Relaxed surfaces of K2CuP (Cmcm)

Miller indices refer to the conventional cell with roughly a = 9.9 Å, b = 7.4 Å, c = 5.7 Å. A slab's termination, or an adsorbate's site, needn't be the most stable one. Unless it was free, the lattice is the bulk crystal's, which may come from another functional.

A (110) slab (4 Cu, 8 K and 4 P atoms), relaxed in r2SCAN:
16
Lattice="5.7109 0 0 0 6.1593 0 0 0 27.1102" pbc="T T F"
K 1.428 0.116 8.129
P 1.428 2.957 9.416
K 4.283 4.339 9.428
Cu 2.865 1.755 10.622
Cu 5.701 1.755 10.622
K 1.428 5.063 11.823
P 4.283 0.618 11.9
K 4.283 3.627 13.36
K 1.428 1.511 13.75
P 1.428 4.519 15.21
K 4.283 0.074 15.287
Cu 0.01 3.383 16.488
Cu 2.846 3.383 16.488
K 1.428 0.798 17.683
P 4.283 2.181 17.694
K 4.283 5.022 18.981

A (110) slab with H added as an adsorbate (8 Cu, 1 H, 16 K and 8 P atoms, net moment 0.5 μB), relaxed in r2SCAN with the first 16 atoms held:
33
Lattice="5.7109 6.1593 0 -5.7109 6.1593 0 0 0 27.1102" pbc="T T F"
K -4.283 6.275 6.879
K 1.428 6.275 6.879
P 1.428 2.957 8.166
K -1.428 4.339 8.178
P 1.428 9.116 8.166
K -1.428 10.498 8.178
Cu -0.01 1.755 9.372
Cu -2.846 7.914 9.372
Cu -0.01 7.914 9.372
Cu 2.865 7.914 9.372
K -4.283 5.063 10.573
K 1.428 5.063 10.573
P -1.428 6.778 10.65
P 4.283 6.778 10.65
K -1.428 3.627 12.11
K -1.428 9.786 12.11
K -4.318 7.659 12.497
K 1.464 7.659 12.501
P -4.17 4.535 13.914
P 1.317 4.524 13.914
K 4.293 6.179 14.082
K -1.433 6.218 14.166
Cu -2.823 3.316 15.238
Cu -0.048 3.335 15.248
Cu 2.661 3.527 15.301
Cu 0.235 9.68 15.324
P -1.415 8.6 16.313
P -1.433 2.074 16.437
K 1.313 6.771 16.557
K -4.17 6.915 16.581
H -1.444 8.694 17.749
K 4.457 5.216 18.057
K -2.035 3.97 18.791

A (110) slab with H added as an adsorbate (8 Cu, 1 H, 16 K and 8 P atoms, net moment 1 μB), relaxed in r2SCAN with the first 16 atoms held:
33
Lattice="5.7109 6.1593 0 -5.7109 6.1593 0 0 0 27.1102" pbc="T T F"
K -4.283 6.275 6.879
K 1.428 6.275 6.879
P 1.428 2.957 8.166
K -1.428 4.339 8.178
P 1.428 9.116 8.166
K -1.428 10.498 8.178
Cu -0.01 1.755 9.372
Cu -2.846 7.914 9.372
Cu -0.01 7.914 9.372
Cu 2.865 7.914 9.372
K -4.283 5.063 10.573
K 1.428 5.063 10.573
P -1.428 6.778 10.65
P 4.283 6.778 10.65
K -1.428 3.627 12.11
K -1.428 9.786 12.11
K -4.283 7.671 12.489
K 1.428 7.674 12.482
P 1.429 4.506 13.838
K -1.442 6.23 14.026
K 4.297 6.229 14.026
P 1.428 10.689 13.952
Cu -2.872 3.408 15.249
Cu 0.017 9.566 15.248
Cu 0.16 3.455 15.428
Cu 2.695 3.454 15.43
K 1.428 6.897 16.339
P -1.435 2.188 16.406
P -1.42 8.348 16.406
K -4.284 6.908 16.482
H 1.423 3.811 16.574
K -1.304 4.966 17.817
K 4.163 4.968 17.818

A (110) slab with H added as an adsorbate (8 Cu, 1 H, 16 K and 8 P atoms, net moment 1 μB), relaxed in r2SCAN with the first 16 atoms held:
33
Lattice="5.7109 6.1593 0 -5.7109 6.1593 0 0 0 27.1102" pbc="T T F"
K -4.283 6.275 6.879
K 1.428 6.275 6.879
P 1.428 2.957 8.166
K -1.428 4.339 8.178
P 1.428 9.116 8.166
K -1.428 10.498 8.178
Cu -0.01 1.755 9.372
Cu -2.846 7.914 9.372
Cu -0.01 7.914 9.372
Cu 2.865 7.914 9.372
K -4.283 5.063 10.573
K 1.428 5.063 10.573
P -1.428 6.778 10.65
P 4.283 6.778 10.65
K -1.428 3.627 12.11
K -1.428 9.786 12.11
K -4.283 7.589 12.494
K 1.427 7.641 12.604
P 1.428 4.41 13.856
P 1.428 10.699 13.947
K -1.34 6.244 14.199
K 4.195 6.244 14.199
Cu 0.023 3.286 15.124
Cu 2.833 3.287 15.124
Cu -2.869 3.438 15.241
Cu 0.014 9.6 15.242
P -1.424 2.322 16.463
P -1.431 8.481 16.462
K -4.282 6.874 16.614
K -0.577 5.222 17.758
K 3.444 5.224 17.762
K 1.429 8.44 18.007
H 1.433 6.087 18.988

A (110) slab (8 Cu, 16 K and 8 P atoms), relaxed in r2SCAN with the first 16 atoms held:
32
Lattice="5.7109 6.1593 0 -5.7109 6.1593 0 0 0 27.1102" pbc="T T F"
K -4.283 6.275 6.879
K 1.428 6.275 6.879
P 1.428 2.957 8.166
K -1.428 4.339 8.178
P 1.428 9.116 8.166
K -1.428 10.498 8.178
Cu -0.01 1.755 9.372
Cu -2.846 7.914 9.372
Cu -0.01 7.914 9.372
Cu 2.865 7.914 9.372
K -4.283 5.063 10.573
K 1.428 5.063 10.573
P -1.428 6.778 10.65
P 4.283 6.778 10.65
K -1.428 3.627 12.11
K -1.428 9.786 12.11
K -4.283 7.669 12.502
K 1.43 7.669 12.501
P 1.427 4.519 13.964
K -1.427 6.238 14.039
K 4.285 6.235 14.043
P 1.431 10.678 13.965
Cu -2.859 3.38 15.239
Cu 0.008 3.38 15.241
Cu 2.846 3.382 15.242
Cu 0.01 9.541 15.241
K -4.281 6.955 16.437
K 1.429 6.96 16.431
P -1.425 2.179 16.454
P -1.427 8.342 16.452
K -1.424 5.027 17.728
K 4.283 5.024 17.736

A (110) slab (8 Cu, 16 K and 8 P atoms), relaxed in HSE06+D4 with the first 16 atoms held:
32
Lattice="5.7109 6.1593 0 -5.7109 6.1593 0 0 0 27.1102" pbc="T T F"
K -4.283 6.275 6.879
K 1.428 6.275 6.879
P 1.428 2.957 8.166
K -1.428 4.339 8.178
P 1.428 9.116 8.166
K -1.428 10.498 8.178
Cu -0.01 1.755 9.372
Cu -2.846 7.914 9.372
Cu -0.01 7.914 9.372
Cu 2.865 7.914 9.372
K -4.283 5.063 10.573
K 1.428 5.063 10.573
P -1.428 6.778 10.65
P 4.283 6.778 10.65
K -1.428 3.627 12.11
K -1.428 9.786 12.11
K -4.283 7.666 12.488
K 1.428 7.666 12.488
P 1.428 4.53 13.911
P 1.428 10.69 13.911
K -1.428 6.256 13.995
K 4.283 6.256 13.995
Cu -2.866 3.368 15.195
Cu 0.01 3.368 15.195
Cu 2.845 3.368 15.195
Cu 0.01 9.527 15.195
P -1.428 2.16 16.43
K -4.283 6.937 16.378
K 1.428 6.937 16.378
P -1.428 8.319 16.43
K -1.428 4.996 17.662
K 4.283 4.996 17.662

A (110) slab with H added as an adsorbate (8 Cu, 1 H, 16 K and 8 P atoms), relaxed in HSE06+D4 with the first 16 atoms held:
33
Lattice="5.7109 6.1593 0 -5.7109 6.1593 0 0 0 27.1102" pbc="T T F"
K -4.283 6.275 6.879
K 1.428 6.275 6.879
P 1.428 2.957 8.166
K -1.428 4.339 8.178
P 1.428 9.116 8.166
K -1.428 10.498 8.178
Cu -0.01 1.755 9.372
Cu -2.846 7.914 9.372
Cu -0.01 7.914 9.372
Cu 2.865 7.914 9.372
K -4.283 5.063 10.573
K 1.428 5.063 10.573
P -1.428 6.778 10.65
P 4.283 6.778 10.65
K -1.428 3.627 12.11
K -1.428 9.786 12.11
K 1.394 1.507 12.471
K 1.459 7.667 12.476
P -4.182 4.54 13.892
P 1.324 4.534 13.89
K 4.29 6.203 14.048
K -1.436 6.228 14.115
Cu -2.823 3.318 15.226
Cu -0.045 3.335 15.236
Cu 2.683 3.541 15.287
Cu 0.196 9.699 15.312
P -1.422 8.55 16.318
P -1.431 2.047 16.433
K 1.318 6.76 16.499
K -4.187 6.867 16.508
H -1.451 8.665 17.747
K 4.402 5.228 18.068
K -1.959 3.934 18.779
